Relaxed crystal structures

Tl2RuF6 (C2/m), relaxed in r2SCAN:
{"group": "C2/m", "cell": {"a": 10.15, "b": 6.055, "c": 4.767, "beta": 90.2}, "sites": [["Tl", "4i", 0.3384, 0, 0.296], ["Ru", "2a", 0, 0, 0], ["F", "4i", 0.148, 0, 0.7615], ["F", "8j", 0.0858, 0.2354, 0.2131]]}

Cs2TlFeF6 (Fm-3m), relaxed in r2SCAN:
{"group": "Fm-3m", "cell": {"a": 9.218}, "sites": [["Cs", "8c", 0.25, 0.25, 0.25], ["Tl", "4b", 0.5, 0.5, 0.5], ["Fe", "4a", 0, 0, 0], ["F", "24e", 0.2109, 0, 0]]}

TlCuF6 (R-3), relaxed in r2SCAN:
{"group": "R-3", "cell": {"a": 5.037, "c": 14.071}, "sites": [["Cu", "3a", 0, 0, 0], ["Tl", "3b", 0, 0, 0.5], ["F", "18f", 0.3079, 0.3014, 0.0777]]}

CsTlPdF6 (F-43m), relaxed in r2SCAN:
{"group": "F-43m", "cell": {"a": 8.709}, "sites": [["Pd", "4a", 0, 0, 0], ["Tl", "4b", 0.5, 0.5, 0.5], ["Cs", "4c", 0.25, 0.25, 0.25], ["F", "24f", 0.2489, 0, 0]]}

CsTlAgF6 (I-4m2), relaxed in r2SCAN:
{"group": "I-4m2", "cell": {"a": 6.12, "c": 9.301}, "sites": [["Ag", "2a", 0, 0, 0], ["Tl", "2b", 0, 0, 0.5], ["Cs", "2c", 0, 0.5, 0.25], ["F", "4e", 0, 0, 0.276], ["F", "8g", 0.2423, 0.2423, 0]]}

Tl2HgPdF6 (Fm-3m), relaxed in r2SCAN:
{"group": "Fm-3m", "cell": {"a": 8.831}, "sites": [["Pd", "4a", 0, 0, 0], ["Hg", "4b", 0.5, 0.5, 0.5], ["Tl", "8c", 0.25, 0.25, 0.25], ["F", "24e", 0.2427, 0, 0]]}

Tl2CdPdF6 (Fm-3m), relaxed in r2SCAN:
{"group": "Fm-3m", "cell": {"a": 8.725}, "sites": [["Pd", "4a", 0, 0, 0], ["Cd", "4b", 0.5, 0.5, 0.5], ["Tl", "8c", 0.25, 0.25, 0.25], ["F", "24e", 0.2477, 0, 0]]}

Tl2HgPdF6 (C2/m), relaxed in r2SCAN:
{"group": "C2/m", "cell": {"a": 10.646, "b": 6.134, "c": 6.357, "beta": 125.29}, "sites": [["Tl", "4i", 0.2461, 0, 0.737], ["Hg", "2a", 0, 0, 0], ["Pd", "2d", 0, 0.5, 0.5], ["F", "4i", 0.2574, 0, 0.1931], ["F", "8j", 0.0429, 0.253, 0.3052]]}

Tl2AgFeF6 (Fm-3m), relaxed in r2SCAN:
{"group": "Fm-3m", "cell": {"a": 8.649}, "sites": [["Fe", "4a", 0, 0, 0], ["Ag", "4b", 0.5, 0.5, 0.5], ["Tl", "8c", 0.25, 0.25, 0.25], ["F", "24e", 0.224, 0, 0]]}

Tl2AgCuF6 (Fm-3m), relaxed in r2SCAN:
{"group": "Fm-3m", "cell": {"a": 8.473}, "sites": [["Cu", "4a", 0, 0, 0], ["Ag", "4b", 0.5, 0.5, 0.5], ["Tl", "8c", 0.25, 0.25, 0.25], ["F", "24e", 0.2277, 0, 0]]}

Tl2AgCuF6 (Fm-3m), relaxed in r2SCANh:
{"group": "Fm-3m", "cell": {"a": 8.498}, "sites": [["Cu", "4a", 0, 0, 0], ["Ag", "4b", 0.5, 0.5, 0.5], ["Tl", "8c", 0.25, 0.25, 0.25], ["F", "24e", 0.2237, 0, 0]]}
